Relaxed structures: AgZnInTe3

Films of AgZnInTe3 with (010) faces were cut to different thicknesses. Each has the bulk's composition, and bare surfaces. Indices refer to the conventional cell of the ordered crystal (Cm). The in-plane lattice was held at the bulk's, and all atoms relaxed.

The (010) surface of AgZnInTe3 (Cm), 4.5 Å film, relaxed in HSE06 (VASP):
12
Lattice="13.4872 0.0067 0 -0.0077 6.412 0 0 0 15.229" pbc="T T F"
Te 13.44 1.888 6.161
Te 4.571 1.69 6.299
Te 9.13 1.822 6.331
In 2.268 2.886 7.213
Zn 11.326 2.927 7.264
Ag 6.804 2.979 7.327
Ag 0.056 6.182 7.902
Zn 4.579 6.13 7.965
In 9.008 6.096 8.016
Te 11.311 4.899 8.93
Te 2.383 5.024 8.898
Te 6.692 5.091 9.068

The (010) surface of AgZnInTe3 (Cm), 4.5 Å film, relaxed in PBEsol (GPAW):
12
Lattice="13.3022 -0.0004 0 -0.0109 6.2959 0 0 0 15.229" pbc="T T F"
Te 13.228 1.828 6.098
Te 4.565 1.662 6.338
Te 8.968 1.802 6.339
In 2.221 2.81 7.203
Zn 11.168 2.859 7.244
Ag 6.73 2.952 7.378
Ag 0.073 6.1 7.851
Zn 4.512 6.007 7.985
In 8.867 5.958 8.026
Te 11.211 4.809 8.891
Te 2.311 4.95 8.89
Te 6.571 4.976 9.131

The (010) surface of AgZnInTe3 (Cm), 4.5 Å film, relaxed in r2SCAN (VASP):
12
Lattice="13.4558 0.0071 0 -0.0075 6.3921 0 0 0 15.229" pbc="T T F"
Te 13.394 1.888 6.12
Te 4.589 1.677 6.33
Te 9.094 1.828 6.335
In 2.257 2.867 7.208
Zn 11.297 2.905 7.25
Ag 6.799 2.985 7.373
Ag 0.067 6.177 7.856
Zn 4.565 6.097 7.979
In 8.981 6.067 8.021
Te 11.313 4.876 8.899
Te 2.363 5.021 8.894
Te 6.662 5.081 9.109

The (010) surface of AgZnInTe3 (Cm), 6.7 Å film, relaxed in HSE06 (VASP):
18
Lattice="13.4872 0.0067 0 -0.0077 6.412 0 0 0 17.458" pbc="T T F"
Te 13.401 1.701 6.199
Te 9.18 1.586 6.321
Te 4.527 1.446 6.368
In 2.264 2.84 6.926
Ag 6.834 2.876 7.01
Zn 11.248 2.949 7.025
Zn 4.679 0.248 8.729
In 9.032 0.177 8.729
Ag 0.062 0.414 8.729
Te 11.38 4.923 8.729
Te 2.342 4.996 8.729
Te 6.725 5.018 8.729
Ag 6.834 2.876 10.448
Zn 11.248 2.949 10.433
In 2.264 2.84 10.532
Te 4.527 1.446 11.09
Te 9.18 1.586 11.137
Te 13.401 1.701 11.259

The (010) surface of AgZnInTe3 (Cm), 6.7 Å film, relaxed in PBEsol (GPAW):
18
Lattice="13.3022 -0.0004 0 -0.0109 6.2959 0 0 0 17.458" pbc="T T F"
Te 13.184 1.634 6.216
Te 9.042 1.586 6.332
Te 4.481 1.387 6.389
In 2.221 2.776 6.979
Ag 6.72 2.747 7.124
Zn 11.098 2.901 7.085
Zn 4.606 0.236 8.729
In 8.915 0.181 8.729
Ag 0.114 0.499 8.729
Te 6.622 4.903 8.729
Te 11.29 4.884 8.729
Te 2.296 4.97 8.729
Ag 6.72 2.747 10.334
Zn 11.098 2.901 10.373
In 2.221 2.776 10.479
Te 4.481 1.387 11.069
Te 9.042 1.586 11.126
Te 13.184 1.634 11.242

The (010) surface of AgZnInTe3 (Cm), 6.7 Å film, relaxed in r2SCAN (VASP):
18
Lattice="13.4558 0.0071 0 -0.0075 6.3921 0 0 0 17.458" pbc="T T F"
Te 13.355 1.696 6.185
Te 9.162 1.596 6.324
Te 4.522 1.425 6.375
In 2.256 2.836 6.933
Zn 11.228 2.936 7.05
Ag 6.814 2.807 7.11
Zn 4.656 0.25 8.729
In 9.021 0.17 8.729
Ag 0.07 0.499 8.729
Te 11.389 4.914 8.729
Te 2.324 5.009 8.729
Te 6.696 5.008 8.729
Ag 6.814 2.807 10.348
Zn 11.228 2.936 10.408
In 2.256 2.836 10.525
Te 4.522 1.425 11.083
Te 9.162 1.596 11.134
Te 13.355 1.696 11.273

The (010) surface of AgZnInTe3 (Cm), 8.9 Å film, relaxed in HSE06 (VASP):
24
Lattice="13.4872 0.0067 0 -0.0077 6.412 0 0 0 19.687" pbc="T T F"
Te 13.418 1.75 6.117
Te 4.502 1.428 6.341
Te 9.179 1.617 6.257
Ag 6.8 2.816 7.016
In 2.254 2.778 7.096
Zn 11.286 2.878 7.106
In 9.025 0.047 8.52
Ag 0.056 0.228 8.48
Zn 4.648 0.119 8.615
Te 11.339 4.84 8.817
Te 6.722 4.921 8.785
Te 2.361 4.957 8.823
Te 4.599 1.631 10.87
Te 13.47 1.718 10.902
Te 9.109 1.755 10.864
Zn 11.388 3.328 11.072
In 2.277 3.25 11.167
Ag 6.796 3.437 11.207
In 8.993 5.988 12.591
Zn 4.539 6.08 12.581
Ag 0.052 6.018 12.671
Te 11.242 4.637 13.346
Te 2.432 4.82 13.43
Te 6.671 4.952 13.57

The (010) surface of AgZnInTe3 (Cm), 8.9 Å film, relaxed in PBEsol (GPAW):
24
Lattice="13.3022 -0.0004 0 -0.0109 6.2959 0 0 0 19.687" pbc="T T F"
Te 13.185 1.692 6.11
Te 9.018 1.617 6.262
Te 4.456 1.366 6.398
Ag 6.687 2.716 7.114
Zn 11.111 2.829 7.144
In 2.186 2.662 7.191
In 8.91 0.06 8.53
Ag 0.114 0.288 8.459
Zn 4.597 0.112 8.665
Te 6.629 4.794 8.824
Te 11.245 4.782 8.819
Te 2.319 4.906 8.837
Te 8.976 1.758 10.85
Te 4.6 1.634 10.868
Te 13.285 1.646 10.863
Zn 11.242 3.26 11.022
In 2.253 3.208 11.157
Ag 6.76 3.436 11.228
In 8.832 5.81 12.496
Zn 4.454 5.977 12.543
Ag 0.03 5.864 12.573
Te 11.101 4.513 13.289
Te 2.361 4.765 13.425
Te 6.529 4.84 13.577

The (010) surface of AgZnInTe3 (Cm), 8.9 Å film, relaxed in r2SCAN (VASP):
24
Lattice="13.4558 0.0071 0 -0.0075 6.3921 0 0 0 19.687" pbc="T T F"
Te 13.369 1.748 6.097
Te 9.155 1.627 6.247
Te 4.499 1.403 6.364
In 2.238 2.752 7.12
Ag 6.784 2.768 7.075
Zn 11.257 2.866 7.111
In 9.009 0.051 8.515
Ag 0.073 0.274 8.473
Zn 4.631 0.118 8.639
Te 11.338 4.827 8.807
Te 6.698 4.9 8.787
Te 2.35 4.959 8.829
Te 4.614 1.627 10.88
Te 13.43 1.708 10.9
Te 9.082 1.767 10.858
Zn 11.355 3.318 11.048
In 2.277 3.243 11.172
Ag 6.797 3.474 11.214
Ag 0.052 5.961 12.612
In 8.962 5.951 12.567
Zn 4.526 6.059 12.576
Te 11.224 4.603 13.323
Te 2.423 4.82 13.44
Te 6.637 4.94 13.59
